Relaxed surfaces of Zr4N (Cmce)

Miller indices refer to the conventional cell with roughly a = 6.5 Å, b = 11.5 Å, c = 5.3 Å. A slab's termination, or an adsorbate's site, needn't be the most stable one. Unless it was free, the lattice is the bulk crystal's, which may come from another functional.

A (041) slab (10 N and 40 Zr atoms), relaxed in r2SCAN with the first 20 atoms held:
50
Lattice="6.465 0 0 3.2325 11.9843 0 0 0 26.6004" pbc="T T F"
Zr 6.465 9.532 11.021
Zr 3.233 9.348 11.122
Zr 1.616 3.506 11.179
Zr 4.849 3.506 11.179
N 6.465 5.06 11.28
Zr 3.233 0.772 11.439
Zr 4.849 6.614 11.382
Zr 8.081 6.614 11.382
Zr 6.465 0.588 11.54
N 3.233 2.752 12.54
Zr 6.465 4.916 13.541
Zr 3.233 4.732 13.642
Zr 4.849 10.874 13.699
Zr 8.081 10.874 13.699
N 6.465 0.444 13.801
Zr 1.616 1.997 13.902
Zr 4.849 1.997 13.902
Zr 6.465 8.14 13.959
Zr 3.233 7.956 14.06
N 6.465 10.12 15.061
N 6.465 0.259 8.354
Zr 6.465 2.219 8.576
N 6.465 9.617 8.625
Zr 3.233 2.211 8.733
Zr 4.847 8.132 8.724
Zr 8.083 8.132 8.724
Zr 3.233 5.361 9.009
Zr 4.914 11.221 8.966
Zr 8.016 11.221 8.966
Zr 6.465 5.323 9.071
N 3.233 7.361 10.021
Zr 3.233 0.138 16.148
Zr 6.465 0.267 16.06
Zr 4.854 6.272 16.202
Zr 8.076 6.272 16.202
N 3.233 7.813 16.319
Zr 3.233 3.388 16.534
Zr 6.465 3.532 16.482
Zr 4.85 9.392 16.459
Zr 8.08 9.392 16.459
N 6.465 5.515 17.577
Zr 1.682 1.639 18.548
Zr 4.783 1.639 18.548
Zr 3.233 7.617 18.521
Zr 6.465 7.506 18.588
N 3.233 3.208 18.916
Zr 1.615 4.739 18.859
Zr 4.85 4.739 18.859
Zr 3.233 10.883 18.876
Zr 6.465 10.852 18.932

A (112) slab (20 N and 80 Zr atoms), relaxed in r2SCAN with the first 38 atoms held:
100
Lattice="12.4371 0 0 0.2624 13.1773 0 0 0 26.9144" pbc="T T F"
Zr 5.615 3.224 11.377
Zr 5.746 9.813 11.377
Zr 5.669 6.412 11.497
Zr 5.8 13.001 11.497
Zr 11.052 1.68 11.843
Zr 11.016 4.87 11.773
Zr 11.183 8.268 11.843
Zr 11.147 11.458 11.773
N 0.816 1.57 12.266
N 0.947 8.158 12.266
Zr 3.017 1.46 12.689
Zr 3.148 8.048 12.689
Zr 3.183 4.858 12.758
Zr 3.314 11.447 12.758
Zr 8.531 3.316 13.034
Zr 8.662 9.905 13.034
Zr 8.585 6.504 13.155
Zr 8.716 13.093 13.155
N 4.579 6.5 13.457
N 4.711 13.089 13.457
Zr 0.574 6.496 13.759
Zr 0.705 13.085 13.759
Zr 0.496 3.096 13.88
Zr 0.628 9.684 13.88
Zr 5.844 1.553 14.156
Zr 6.011 4.952 14.226
Zr 5.975 8.142 14.156
Zr 6.142 11.541 14.226
N 8.212 4.842 14.649
N 8.343 11.431 14.649
Zr 10.448 1.542 15.141
Zr 10.413 4.732 15.071
Zr 10.579 8.131 15.141
Zr 10.544 11.32 15.071
Zr 3.359 -0.001 15.417
Zr 3.49 6.588 15.417
Zr 3.412 3.187 15.538
Zr 3.544 9.776 15.538
N 11.207 1.627 7.852
Zr 0.761 1.459 8.05
Zr 0.828 5.035 8.219
Zr 1.006 11.548 8.227
Zr 0.791 8.116 8.262
Zr 6.402 3.353 8.432
Zr 6.578 9.916 8.432
Zr 6.415 6.528 8.527
Zr 6.558 13.102 8.532
N 2.327 6.518 8.657
N 2.53 13.058 8.66
Zr 10.864 13.139 8.925
Zr 10.544 3.15 9.04
Zr 10.742 6.605 9.061
Zr 10.605 9.778 9.068
Zr 3.761 8.11 9.307
Zr 3.689 1.499 9.372
Zr 3.8 4.997 9.37
Zr 3.956 11.557 9.387
N 6.01 4.881 9.91
N 6.157 11.457 9.909
Zr 8.169 1.618 10.391
Zr 8.19 4.793 10.418
Zr 8.302 8.207 10.392
Zr 8.326 11.387 10.419
Zr 1.148 0.028 10.708
Zr 1.186 3.193 10.697
Zr 1.297 6.603 10.745
Zr 1.336 9.796 10.735
N 9.628 3.228 11.089
N 9.778 9.82 11.094
N 11.817 3.18 15.821
N 11.967 9.772 15.825
Zr 7.823 3.205 16.18
Zr 7.861 6.397 16.169
Zr 7.972 9.807 16.218
Zr 8.01 12.972 16.206
Zr 0.833 1.613 16.495
Zr 0.857 4.793 16.522
Zr 0.968 8.207 16.496
Zr 0.989 11.382 16.523
N 3.002 1.543 17.005
N 3.149 8.119 17.004
Zr 5.203 1.443 17.527
Zr 5.359 8.003 17.544
Zr 5.47 11.501 17.542
Zr 5.398 4.89 17.608
Zr 10.991 3.222 17.847
Zr 10.853 6.395 17.854
Zr 11.052 9.851 17.875
Zr 10.994 13.039 17.989
N 6.831 6.482 18.258
N 6.891 13.119 18.254
Zr 2.744 6.472 18.388
Zr 2.863 13.076 18.383
Zr 2.58 3.084 18.483
Zr 2.756 9.647 18.483
Zr 8.152 1.452 18.687
Zr 8.368 4.885 18.652
Zr 8.33 7.965 18.696
Zr 8.397 11.541 18.865
N 10.388 11.373 19.062

A (331) slab (12 N and 48 Zr atoms), relaxed in r2SCAN with the first 26 atoms held:
60
Lattice="6.59 0 0 3.1712 16.7538 0 0 0 25.2263" pbc="T T F"
Zr 4.938 4.633 10.538
Zr 1.75 4.514 10.559
Zr 6.673 7.306 10.56
Zr 3.485 7.385 10.652
N 3.419 3.059 11.037
N 5.004 11.435 11.037
Zr 6.524 15.486 11.422
Zr 1.899 1.484 11.536
Zr 5.088 1.603 11.515
Zr 3.335 15.565 11.514
Zr 8.34 9.467 12.328
Zr 4.938 9.586 12.307
Zr 6.673 12.259 12.329
Zr 3.485 12.338 12.421
N 3.419 8.012 12.806
N 5.004 16.389 12.806
Zr 3.353 3.686 13.191
Zr 6.754 3.764 13.283
Zr 1.899 6.437 13.305
Zr 5.088 6.556 13.284
Zr 3.502 0.458 14.097
Zr 8.34 14.42 14.096
Zr 4.938 14.539 14.075
Zr 0.314 0.537 14.189
N 1.833 4.588 14.574
N 3.419 12.965 14.574
Zr 5.004 8.223 7.933
Zr 3.373 5.571 8.021
Zr 6.569 5.566 8
N 6.684 9.336 8.04
Zr 1.725 8.145 8.073
N 5.085 1.46 8.316
Zr 8.151 16.288 8.842
Zr 3.388 2.485 8.866
Zr 6.717 2.499 8.872
Zr 4.967 16.335 8.948
N 6.532 14.842 9.134
N 5.006 6.475 9.264
Zr 6.575 10.58 9.685
Zr 3.36 10.508 9.833
Zr 5.062 13.294 9.81
Zr 8.168 13.368 9.847
Zr 3.345 8.593 14.945
Zr 6.743 8.691 15.023
Zr 8.495 11.373 15.055
Zr 5.08 11.49 15.105
Zr 5.245 2.586 15.83
Zr 1.726 2.733 15.82
Zr 3.498 5.478 15.807
Zr 6.839 5.546 15.844
N 1.823 9.512 16.306
N 0.243 1.125 16.467
Zr 3.341 13.568 16.69
Zr 6.749 13.602 16.681
Zr 8.437 16.297 16.652
Zr 5.032 16.401 16.698
Zr 5.174 7.813 17.519
Zr 3.489 10.319 17.524
Zr 1.752 7.72 17.563
Zr 6.91 10.378 17.633
